Relaxed surfaces of RuZn8Ge15Be8N32 (P-4)

Miller indices refer to the conventional cell with roughly a = 8.8 Å, c = 8.7 Å. A slab's termination, or an adsorbate's site, needn't be the most stable one. Unless it was free, the lattice is the bulk crystal's, which may come from another functional.

A (110) slab (16 Be, 30 Ge, 64 N, 2 Ru and 16 Zn atoms), relaxed in r2SCAN with the first 64 atoms held:
128
Lattice="8.6928 0 0 0 12.3086 0 0 0 25.3312" pbc="T T F"
N 5.512 1.625 10.299
Zn 0.011 3.077 10.341
Ge 4.348 3.077 10.341
N 1.163 4.703 10.308
Zn 4.342 6.155 10.329
N 5.511 7.78 10.297
Ge 4.345 9.231 10.341
Zn 8.681 9.231 10.341
N 1.154 10.848 10.278
Ge 0.003 12.307 10.328
Zn 4.342 0 10.352
N 1.163 1.451 10.374
N 5.512 4.53 10.382
Ge 0.003 6.156 10.353
N 1.154 7.615 10.403
N 5.511 10.683 10.384
N 3.181 3.034 11.792
N 7.523 6.111 11.797
N 3.18 9.19 11.793
N 7.54 12.266 11.78
N 3.115 0.054 11.922
Ge 6.546 1.55 11.865
Be 2.151 1.552 11.873
Ge 2.179 4.618 11.882
Be 6.519 4.62 11.879
Be 2.174 7.693 11.884
Ge 6.514 7.69 11.881
Ge 2.147 10.755 11.868
Be 6.541 10.764 11.866
N 7.539 3.14 11.957
N 3.184 6.199 11.967
N 7.529 9.264 11.967
Zn 0 0 13.418
Ru 4.346 0 13.418
N 1.153 1.638 13.375
Zn 4.351 3.066 13.417
Ge 8.69 3.09 13.416
N 5.509 4.703 13.373
Zn 0 6.154 13.418
Ge 4.346 6.154 13.418
N 1.17 7.775 13.375
Zn 4.351 9.243 13.418
Ge 8.69 9.219 13.42
N 5.577 10.813 13.364
N 5.577 1.496 13.472
N 1.17 4.533 13.461
N 5.509 7.606 13.463
N 1.153 10.671 13.461
N 7.529 3.044 14.869
N 3.184 6.109 14.869
N 7.539 9.169 14.879
N 3.115 12.255 14.914
Be 6.541 1.545 14.97
Ge 2.147 1.553 14.968
N 3.18 3.118 15.043
Be 2.174 4.615 14.952
Ge 6.514 4.618 14.955
N 7.523 6.197 15.039
Ge 2.179 7.691 14.954
Be 6.519 7.688 14.957
N 3.181 9.275 15.044
Be 2.151 10.757 14.963
Ge 6.546 10.759 14.971
N 7.54 0.043 15.056
N 5.535 1.48 7.288
N 1.137 1.614 7.28
Zn 4.428 3.005 7.327
N 1.208 4.563 7.297
N 5.419 4.63 7.306
Ru 4.606 6.23 7.279
N 1.128 7.782 7.28
Zn 4.332 9.251 7.324
N 1.206 10.735 7.297
N 5.449 10.806 7.272
Zn 0.202 6.135 7.369
Zn 0.155 12.294 7.36
Ge 4.578 0.042 7.482
Ge 0.243 3.138 7.497
N 5.462 7.695 7.488
Ge 0.249 9.3 7.496
Be 6.525 1.537 8.724
N 7.502 3.031 8.654
Be 2.202 4.645 8.729
N 3.167 6.116 8.695
N 7.509 9.186 8.66
Be 2.17 10.767 8.747
N 3.16 12.253 8.655
Ge 2.186 1.537 8.794
Ge 6.526 4.634 8.81
Ge 2.18 7.66 8.804
Be 6.567 7.695 8.828
Ge 6.518 10.761 8.788
N 7.511 0.038 8.857
N 3.177 3.12 8.873
N 7.531 6.205 8.867
N 3.145 9.272 8.896
N 5.465 1.598 16.444
N 1.119 4.678 16.445
N 5.464 7.754 16.444
Ge 4.345 3.071 16.528
N 5.491 4.537 16.532
Ge 8.692 6.151 16.526
N 1.153 7.611 16.533
Ge 4.348 9.229 16.528
N 5.495 10.694 16.533
N 1.111 10.828 16.461
Ge 0 12.307 16.547
N 1.134 1.472 16.556
Zn 8.664 3.083 16.62
Zn 4.327 6.15 16.607
Zn 8.678 9.219 16.623
Zn 4.322 12.305 16.607
Be 2.353 1.514 17.784
Ge 6.719 1.602 17.826
Be 6.693 4.589 17.777
Ge 2.382 4.682 17.818
Be 2.357 7.663 17.777
Ge 6.724 7.756 17.819
Be 6.694 10.743 17.784
Ge 2.386 10.835 17.822
N 7.488 6.107 17.949
N 3.145 3.032 17.953
N 3.147 9.184 17.953
N 7.482 12.261 17.964
N 3.07 0.097 18.209
N 7.402 3.173 18.207
N 3.072 6.249 18.203
N 7.409 9.325 18.205

A (110) slab (16 Be, 30 Ge, 64 N, 2 Ru and 16 Zn atoms), relaxed in r2SCAN with the first 64 atoms held:
128
Lattice="8.6928 0 0 0 12.3086 0 0 0 25.3514" pbc="T T F"
Zn 0 0 10.35
Ru 4.346 0 10.35
N 1.153 1.638 10.307
Zn 4.351 3.066 10.349
Ge 8.69 3.09 10.348
N 5.509 4.703 10.305
Zn 0 6.154 10.35
Ge 4.346 6.154 10.35
N 1.17 7.775 10.306
N 5.577 10.813 10.296
N 5.577 1.496 10.403
N 1.17 4.533 10.393
N 5.509 7.606 10.395
Zn 4.351 9.243 10.35
Ge 8.69 9.219 10.351
N 1.153 10.671 10.392
N 7.529 3.044 11.801
N 3.184 6.109 11.801
N 7.539 9.169 11.81
N 3.115 12.255 11.845
Be 6.541 1.545 11.901
Ge 2.147 1.553 11.899
Be 2.174 4.615 11.884
Ge 6.514 4.618 11.886
Ge 2.179 7.691 11.886
Be 6.519 7.688 11.889
Be 2.151 10.757 11.894
Ge 6.546 10.759 11.903
N 7.54 0.043 11.987
N 3.18 3.118 11.974
N 7.523 6.197 11.971
N 3.181 9.275 11.975
Ge 0.003 0.002 13.439
Zn 4.342 0 13.415
N 5.511 1.626 13.383
Ge 4.345 3.077 13.427
Zn 8.681 3.077 13.427
N 1.154 4.694 13.364
Ge 0.003 6.153 13.414
Zn 4.342 6.154 13.438
N 5.512 7.779 13.385
Zn 0.011 9.231 13.427
Ge 4.348 9.231 13.427
N 1.163 10.858 13.394
N 1.154 1.461 13.489
N 5.511 4.528 13.47
N 1.163 7.605 13.46
N 5.512 10.684 13.468
N 3.18 3.036 14.879
N 7.54 6.111 14.866
N 3.181 9.188 14.878
N 7.523 12.266 14.883
Be 2.174 1.539 14.97
Ge 6.514 1.536 14.967
Ge 2.147 4.601 14.954
Be 6.541 4.61 14.952
N 3.115 6.208 15.008
Be 2.151 7.706 14.959
Ge 6.546 7.704 14.951
N 7.539 9.294 15.043
Ge 2.179 10.772 14.968
Be 6.519 10.775 14.965
N 3.184 0.045 15.053
N 7.529 3.11 15.053
N 1.187 1.509 7.281
N 5.477 1.616 7.294
N 5.539 4.578 7.307
N 1.143 4.703 7.283
N 1.199 7.655 7.308
N 5.476 7.777 7.288
N 5.539 10.74 7.314
N 1.115 10.836 7.256
Zn 0.157 3.077 7.355
Zn 4.498 6.144 7.37
Zn 0.139 9.208 7.357
Zn 4.48 12.297 7.401
Ge 0.246 0.063 7.473
Ge 4.588 3.14 7.503
Ge 0.243 6.22 7.498
Ge 4.587 9.302 7.503
N 7.52 12.262 8.644
Be 2.158 1.552 8.725
N 3.156 3.028 8.662
Be 6.533 4.619 8.729
N 7.505 6.107 8.658
Be 2.185 7.692 8.739
N 3.156 9.185 8.662
Be 6.551 10.767 8.719
N 3.098 0.055 8.837
Ge 6.558 1.552 8.783
Ge 2.187 4.621 8.803
Ge 6.526 7.694 8.802
Ge 2.151 10.757 8.786
N 7.535 3.142 8.868
N 3.176 6.202 8.883
N 7.526 9.267 8.878
N 1.115 7.78 16.427
N 5.492 1.475 16.546
N 1.124 1.593 16.451
Ge 8.684 3.054 16.537
N 1.129 4.521 16.525
N 5.554 4.712 16.477
Ge 8.691 9.249 16.529
N 1.158 10.702 16.544
N 5.471 10.83 16.453
Ge 4.356 12.306 16.535
Zn 4.366 3.137 16.625
Ru 4.183 6.149 16.586
Zn 8.682 6.164 16.6
N 5.599 7.605 16.563
Zn 4.379 9.171 16.605
Zn 8.672 12.305 16.623
Be 6.702 1.521 17.794
Ge 2.389 1.591 17.817
Be 2.298 4.511 17.773
Ge 6.801 4.71 17.845
Be 6.772 7.655 17.794
Ge 2.357 7.818 17.823
Be 2.372 10.756 17.777
Ge 6.73 10.838 17.831
N 7.515 3.025 17.978
N 3.008 6.07 18.013
N 7.52 9.202 17.973
N 3.157 12.261 17.96
N 7.414 0.101 18.212
N 3.071 3.156 18.203
N 3.109 9.355 18.199
N 7.514 6.263 18.264

A (101) slab (16 Be, 30 Ge, 64 N, 2 Ru and 16 Zn atoms), relaxed in r2SCAN with the first 64 atoms held:
128
Lattice="8.7035 0 0 0 12.301 0 0 0 25.3981" pbc="T T F"
N 7.608 2.908 10.349
N 3.236 9.212 10.281
N 7.577 9.215 10.289
Be 2.189 1.509 10.384
Be 6.514 1.502 10.391
N 3.295 2.937 10.413
Zn 2.168 4.593 10.412
Zn 6.536 4.587 10.406
N 3.357 6.208 10.436
N 7.708 6.211 10.437
Ge 2.179 7.668 10.399
Ge 6.525 7.667 10.4
Ge 2.183 10.741 10.412
Ge 6.518 10.739 10.407
N 3.179 0.01 10.485
N 7.515 0.002 10.478
N 1.096 1.465 11.79
N 5.409 1.529 11.82
Ru 0 3.056 11.941
Ge 4.352 3.057 11.942
Be 4.355 6.133 11.939
Be 8.699 6.157 11.947
N 5.468 7.547 11.944
N 1.127 7.555 11.947
Zn 0 9.199 11.933
Zn 4.352 9.207 11.941
Ge 4.352 12.284 11.947
Ge 8.701 12.251 11.935
N 5.35 4.628 12.019
N 1.02 4.701 12.038
N 1.187 10.8 11.981
N 5.528 10.823 11.98
N 3.253 6.152 13.36
N 7.576 6.154 13.361
Zn 2.167 1.519 13.47
Zn 6.535 1.526 13.476
N 3.354 3.133 13.512
Ge 2.194 4.609 13.499
Ge 6.509 4.612 13.495
Ge 2.186 7.671 13.471
Ge 6.52 7.676 13.473
N 7.516 9.245 13.534
Be 2.179 10.74 13.481
Be 6.525 10.745 13.476
N 3.294 12.161 13.491
N 7.647 12.16 13.486
N 7.684 3.151 13.586
N 3.175 9.244 13.557
N 1.056 10.748 14.896
N 5.41 10.753 14.896
Be 0.005 3.058 15.041
Be 4.348 3.05 15.018
N 1.128 4.472 15.04
N 5.451 4.472 15.038
Zn 0 6.128 15.016
Zn 4.352 6.136 15.024
N 1.188 7.74 15.035
N 5.525 7.747 15.043
Ge 0.002 9.197 14.985
Ge 4.351 9.209 15.018
Ge 0 12.277 15.015
Ge 4.352 12.278 15.016
N 0.995 1.548 15.093
N 5.346 1.547 15.091
N 3.087 0.004 7.125
N 7.428 0.01 7.133
N 3.451 9.302 7.304
N 7.809 9.306 7.309
N 3.196 3.122 7.404
N 7.532 3.121 7.371
N 3.189 5.963 7.402
N 7.542 5.962 7.402
Zn 2.407 7.682 7.402
Zn 6.765 7.684 7.402
Ge 2.347 1.567 7.534
Ge 6.687 1.569 7.549
Ge 2.398 10.665 7.52
Ge 6.752 10.667 7.52
Be 2.373 4.617 7.639
Be 6.718 4.62 7.633
N 1.056 4.605 8.741
N 5.409 4.607 8.743
Ge 0.006 3.104 8.819
Ge 4.326 6.161 8.773
Ge 8.677 6.161 8.775
Be 0.023 9.176 8.821
Be 4.374 9.172 8.813
Zn 4.343 12.268 8.826
Zn 8.698 12.277 8.835
N 1.122 1.593 8.873
N 5.458 1.59 8.888
Ge 4.358 3.11 8.859
N 0.999 7.727 8.915
N 5.352 7.726 8.91
N 1.098 10.646 8.864
N 5.443 10.639 8.854
N 7.577 3.046 16.499
N 3.204 3.055 16.507
Be 2.231 7.67 16.488
Be 6.559 7.673 16.531
N 7.618 9.036 16.528
N 3.339 0.024 16.585
N 7.674 0.023 16.565
Ge 2.152 1.485 16.638
Ge 6.494 1.494 16.631
Ge 6.521 4.546 16.577
Ge 2.137 4.559 16.612
N 7.462 6.171 16.626
N 3.279 9.043 16.555
Zn 2.184 10.72 16.613
N 3.12 6.171 16.659
Zn 6.519 10.721 16.687
Be 0.138 0.044 17.799
Ge 4.543 6.176 17.812
N 1.126 7.724 17.88
Ge 4.551 9.238 17.899
Be 4.572 12.265 17.851
Zn 0.182 2.932 18.039
Zn 4.527 2.909 18.012
Ge 0.032 6.187 18.002
N 5.46 7.685 18.035
Ru 0.144 9.187 18.049
N 1.103 1.283 18.096
N 5.482 1.287 18.1
N 1.033 4.687 18.097
N 5.417 4.653 18.081
N 0.78 10.796 18.09
N 5.207 10.798 18.236

A (111) slab (24 Be, 45 Ge, 96 N, 3 Ru and 24 Zn atoms), relaxed in r2SCAN with the first 64 atoms held:
192
Lattice="12.301 0 0 6.1429 10.6573 0 0 0 27.7566" pbc="T T F"
Be 4.641 0.89 12.24
Ge 3.089 3.578 12.233
Zn 10.767 6.221 12.245
Zn 1.556 0.899 12.264
Ge 7.705 0.884 12.254
Ge 10.777 0.893 12.253
Be 9.227 3.548 12.28
Zn 6.158 3.558 12.257
Ge 12.31 3.559 12.256
Ge 4.615 6.235 12.257
Ge 7.677 6.226 12.284
Be 13.847 6.223 12.261
Be 6.153 8.891 12.257
Ge 9.229 8.886 12.258
Ge 12.303 8.884 12.262
Zn 15.38 8.887 12.257
N 3.235 1.807 12.837
N 9.229 1.817 12.769
N 13.839 4.49 12.769
N 6.134 7.17 12.782
N 10.757 9.82 12.768
N 6.141 1.657 12.888
N 10.737 4.327 12.895
N 7.814 4.465 12.928
N 15.343 6.993 12.898
N 12.426 7.128 12.913
N 7.658 9.657 12.897
N 17.04 9.796 12.904
N 12.233 1.839 12.966
N 4.546 4.518 12.958
N 9.153 7.165 12.965
N 13.764 9.825 12.969
Ru 3.087 1.784 14.769
Ge 6.193 1.785 14.762
Zn 9.245 1.788 14.762
Be 12.287 1.776 14.771
Ge 7.703 4.449 14.78
Zn 13.851 4.436 14.772
Be 4.634 4.47 14.761
Ge 10.776 4.453 14.767
Zn 6.15 7.108 14.775
Be 9.236 7.108 14.768
Ge 12.309 7.112 14.769
Ge 15.378 7.111 14.77
Ge 7.673 9.752 14.772
Zn 10.76 9.785 14.771
Be 13.841 9.776 14.765
Ge 16.91 9.773 14.76
N 12.29 0.043 15.277
N 4.678 2.765 15.278
N 9.231 5.384 15.281
N 13.833 8.045 15.282
N 6.284 0.029 15.421
N 13.743 2.56 15.436
N 10.889 2.7 15.424
N 6.133 5.22 15.414
N 3.206 5.356 15.422
N 10.739 7.881 15.404
N 7.814 7.997 15.421
N 15.342 10.552 15.385
N 2.992 0.001 15.524
N 7.644 2.73 15.487
N 12.236 5.394 15.477
N 16.84 8.055 15.468
Ge 12.303 1.752 6.84
Ge 4.79 4.372 6.846
Ge 10.71 9.832 6.822
Ge 9.159 1.752 6.931
Ge 6.021 7.042 6.852
Ge 13.909 9.842 6.913
Zn 3.085 1.738 7.437
Zn 7.648 4.446 7.497
Ge 13.869 4.437 7.543
Zn 12.309 7.156 7.473
Zn 16.85 9.772 7.465
N 6.12 0.053 7.634
Be 6.167 1.704 7.597
N 10.736 2.731 7.636
Be 10.787 4.366 7.583
N 15.361 5.406 7.592
Be 15.379 7.105 7.595
Ge 9.25 7.181 7.564
N 7.667 8.048 7.638
Be 7.701 9.751 7.597
N 9.39 5.347 7.712
N 7.626 2.535 7.877
N 4.757 2.63 7.859
N 13.772 2.705 7.918
N 12.25 5.219 7.866
N 6.04 5.412 7.944
N 4.545 7.857 7.887
N 13.986 7.988 7.87
N 10.729 8.124 7.949
N 9.16 10.514 7.887
N 6.282 10.633 7.851
N 9.14 0.108 7.975
Zn 10.777 2.621 9.616
Zn 12.295 10.618 9.619
Be 9.214 0.027 9.701
Ge 12.311 0.032 9.718
Ge 7.668 2.601 9.737
Ge 4.627 2.667 9.724
Zn 3.12 5.327 9.704
Be 6.08 5.325 9.665
Ge 4.631 7.999 9.745
Zn 7.655 7.991 9.721
Ge 13.865 8.037 9.737
Be 1.541 2.652 9.778
Ru 9.17 5.282 9.815
Ge 12.328 5.358 9.825
Be 10.802 8.063 9.761
Ge 9.257 10.656 9.751
N 10.794 6.316 10.228
N 1.545 0.947 10.258
N 3.045 3.447 10.347
N 6.14 3.595 10.253
N 15.387 8.942 10.263
N 10.746 0.789 10.372
N 7.79 0.872 10.398
N 12.416 3.58 10.381
N 7.578 6.118 10.39
N 4.724 6.242 10.391
N 12.282 8.771 10.381
N 9.343 8.892 10.39
N 6.09 8.95 10.445
N 4.562 0.942 10.45
N 9.15 3.525 10.477
N 13.803 6.287 10.452
Zn 0.062 0.014 17.325
Ge 6.139 0.019 17.322
Ge 9.225 0.054 17.253
Be 7.713 2.7 17.327
Ge 10.765 2.692 17.317
Ge 3.09 5.326 17.301
Ge 6.182 5.312 17.306
Zn 9.278 5.338 17.322
Be 12.311 5.351 17.32
Be 4.692 7.974 17.286
Ge 7.717 7.999 17.313
Ge 10.758 7.995 17.31
Zn 13.826 7.965 17.294
Zn 4.647 2.657 17.386
Ge 13.834 2.676 17.392
Be 9.255 10.649 17.442
N 7.687 0.932 17.819
N 3.028 3.599 17.801
N 12.287 3.621 17.833
N 4.63 6.257 17.815
N 9.233 8.93 17.797
N 4.578 0.769 17.933
N 1.713 0.921 17.948
N 10.704 0.927 17.914
N 9.188 3.439 17.898
N 6.313 3.569 17.917
N 13.828 6.098 17.904
N 7.642 6.263 17.914
N 10.937 6.255 17.902
N 6.119 8.767 17.898
N 12.246 8.937 17.949
N 15.532 8.914 17.878
Be 10.823 1.02 19.751
Ge 13.762 6.116 19.823
Ge 10.817 6.24 19.825
Ge 6.294 8.823 19.823
Be 12.27 8.784 19.816
Ru 15.425 8.888 19.791
Ge 1.595 0.898 19.928
Ge 4.631 0.892 19.919
Zn 7.784 0.996 19.94
Ge 6.178 3.543 19.87
Ge 9.242 3.61 19.863
Zn 4.781 6.125 19.937
Be 7.746 6.174 19.927
Zn 12.373 3.556 20.132
N 12.276 1.657 20.166
N 9.464 1.825 20.221
N 9.199 6.968 20.217
N 15.367 7.175 20.183
N 13.924 9.639 20.153
N 16.904 9.778 20.206
N 4.571 4.287 20.294
N 7.692 4.492 20.269
N 6.363 7.096 20.289
N 12.348 7.152 20.287
Zn 9.334 8.854 20.332
N 11.005 9.77 20.305
N 3.105 1.79 20.415
N 6.125 1.806 20.383
Be 3.144 3.477 20.366
N 14.067 4.432 20.394
N 10.722 4.52 20.389
N 7.658 9.812 20.424

A (111) slab (24 Be, 45 Ge, 96 N, 3 Ru and 24 Zn atoms), relaxed in r2SCAN with the first 64 atoms held:
192
Lattice="12.301 0 0 6.1429 10.6573 0 0 0 27.7566" pbc="T T F"
Be 4.641 0.89 12.24
Ge 3.089 3.578 12.233
Zn 10.767 6.221 12.245
Zn 1.556 0.899 12.264
Ge 7.705 0.884 12.254
Ge 10.777 0.893 12.253
Be 9.227 3.548 12.28
Zn 6.158 3.558 12.257
Ge 12.31 3.559 12.256
Ge 4.615 6.235 12.257
Ge 7.677 6.226 12.284
Be 13.847 6.223 12.261
Be 6.153 8.891 12.257
Ge 9.229 8.886 12.258
Ge 12.303 8.884 12.262
Zn 15.38 8.887 12.257
N 3.235 1.807 12.837
N 9.229 1.817 12.769
N 13.839 4.49 12.769
N 6.134 7.17 12.782
N 10.757 9.82 12.768
N 6.141 1.657 12.888
N 10.737 4.327 12.895
N 7.814 4.465 12.928
N 15.343 6.993 12.898
N 12.426 7.128 12.913
N 7.658 9.657 12.897
N 17.04 9.796 12.904
N 12.233 1.839 12.966
N 4.546 4.518 12.958
N 9.153 7.165 12.965
N 13.764 9.825 12.969
Ru 3.087 1.784 14.769
Ge 6.193 1.785 14.762
Zn 9.245 1.788 14.762
Be 12.287 1.776 14.771
Ge 7.703 4.449 14.78
Zn 13.851 4.436 14.772
Be 4.634 4.47 14.761
Ge 10.776 4.453 14.767
Zn 6.15 7.108 14.775
Be 9.236 7.108 14.768
Ge 12.309 7.112 14.769
Ge 15.378 7.111 14.77
Ge 7.673 9.752 14.772
Zn 10.76 9.785 14.771
Be 13.841 9.776 14.765
Ge 16.91 9.773 14.76
N 12.29 0.043 15.277
N 4.678 2.765 15.278
N 9.231 5.384 15.281
N 13.833 8.045 15.282
N 6.284 0.029 15.421
N 13.743 2.56 15.436
N 10.889 2.7 15.424
N 6.133 5.22 15.414
N 3.206 5.356 15.422
N 10.739 7.881 15.404
N 7.814 7.997 15.421
N 15.342 10.552 15.385
N 2.992 0.001 15.524
N 7.644 2.73 15.487
N 12.236 5.394 15.477
N 16.84 8.055 15.468
Ge 12.303 1.751 6.839
Ge 4.789 4.372 6.845
Ge 10.71 9.832 6.821
Ge 9.157 1.752 6.935
Ge 6.02 7.042 6.851
Ge 13.908 9.843 6.914
Zn 3.084 1.739 7.437
Zn 7.646 4.447 7.496
Ge 13.869 4.438 7.543
Zn 12.308 7.155 7.472
Zn 16.849 9.771 7.465
N 6.12 0.053 7.633
Be 6.166 1.704 7.596
N 10.734 2.731 7.635
Be 10.785 4.366 7.583
N 15.361 5.407 7.591
Be 15.378 7.105 7.594
Ge 9.248 7.18 7.565
N 7.667 8.049 7.636
Be 7.701 9.752 7.596
N 9.388 5.347 7.71
N 6.281 10.633 7.85
N 7.624 2.536 7.876
N 4.756 2.63 7.858
N 13.771 2.704 7.918
N 12.248 5.218 7.865
N 6.039 5.413 7.943
N 4.545 7.857 7.886
N 13.985 7.989 7.869
N 10.728 8.123 7.946
N 9.16 10.514 7.886
N 9.139 0.107 7.975
Zn 10.777 2.621 9.616
Zn 12.295 10.618 9.619
Be 9.213 0.027 9.702
Ge 12.311 0.032 9.717
Ge 7.667 2.602 9.737
Ge 4.627 2.667 9.723
Zn 3.119 5.327 9.705
Be 6.078 5.326 9.665
Ge 4.631 7.999 9.744
Zn 7.655 7.991 9.72
Ge 13.864 8.037 9.737
Be 1.541 2.652 9.778
Ru 9.169 5.285 9.815
Ge 12.328 5.358 9.825
Be 10.802 8.063 9.762
Ge 9.257 10.656 9.75
N 10.794 6.316 10.228
N 1.545 0.946 10.257
N 3.044 3.447 10.346
N 6.139 3.596 10.252
N 15.387 8.942 10.262
N 10.746 0.788 10.371
N 4.562 0.942 10.449
N 7.791 0.872 10.397
N 12.416 3.58 10.38
N 7.576 6.119 10.389
N 4.724 6.242 10.391
N 12.281 8.771 10.381
N 9.343 8.891 10.389
N 6.09 8.95 10.444
N 9.149 3.526 10.475
N 13.802 6.287 10.451
Zn 0.06 0.013 17.325
Ge 6.14 0.019 17.32
Ge 9.224 0.057 17.255
Be 7.713 2.7 17.33
Ge 10.768 2.696 17.319
Ge 3.091 5.33 17.303
Ge 6.174 5.313 17.307
Zn 9.274 5.334 17.323
Be 12.311 5.342 17.322
Be 4.69 7.971 17.285
Ge 7.706 7.994 17.312
Ge 10.766 7.983 17.307
Zn 13.832 7.964 17.292
Be 3.108 0.005 17.426
Zn 4.648 2.659 17.383
Ge 13.831 2.679 17.39
N 7.686 0.932 17.818
N 3.027 3.602 17.815
N 12.29 3.621 17.826
N 4.627 6.263 17.81
N 9.232 8.923 17.816
N 4.576 0.769 17.926
N 1.711 0.923 17.941
N 10.704 0.931 17.918
N 9.189 3.439 17.898
N 6.311 3.571 17.923
N 13.826 6.099 17.903
N 10.937 6.247 17.905
N 7.637 6.261 17.904
N 6.115 8.767 17.896
N 12.248 8.933 17.941
N 15.531 8.916 17.879
Be 10.819 1.021 19.763
Ge 13.757 6.117 19.82
Ge 10.809 6.229 19.832
Ge 6.289 8.824 19.826
Be 12.267 8.784 19.803
Ru 15.421 8.888 19.792
Ge 1.588 0.9 19.914
Ge 4.629 0.904 19.917
Zn 7.776 0.992 19.949
Ge 6.178 3.545 19.879
Ge 9.241 3.602 19.864
Zn 4.775 6.132 19.948
Be 7.744 6.171 19.956
Zn 9.322 8.864 20.144
N 12.272 1.653 20.18
N 9.454 1.819 20.228
Zn 12.369 3.547 20.192
N 9.193 6.969 20.186
N 15.36 7.175 20.184
N 13.917 9.637 20.152
N 16.9 9.777 20.209
Be 3.138 3.487 20.324
N 4.57 4.292 20.284
N 7.693 4.491 20.274
N 6.363 7.095 20.293
N 12.339 7.154 20.278
N 11.001 9.776 20.259
N 3.098 1.8 20.394
N 6.121 1.809 20.388
N 14.059 4.438 20.396
N 10.72 4.511 20.39
N 7.656 9.816 20.406
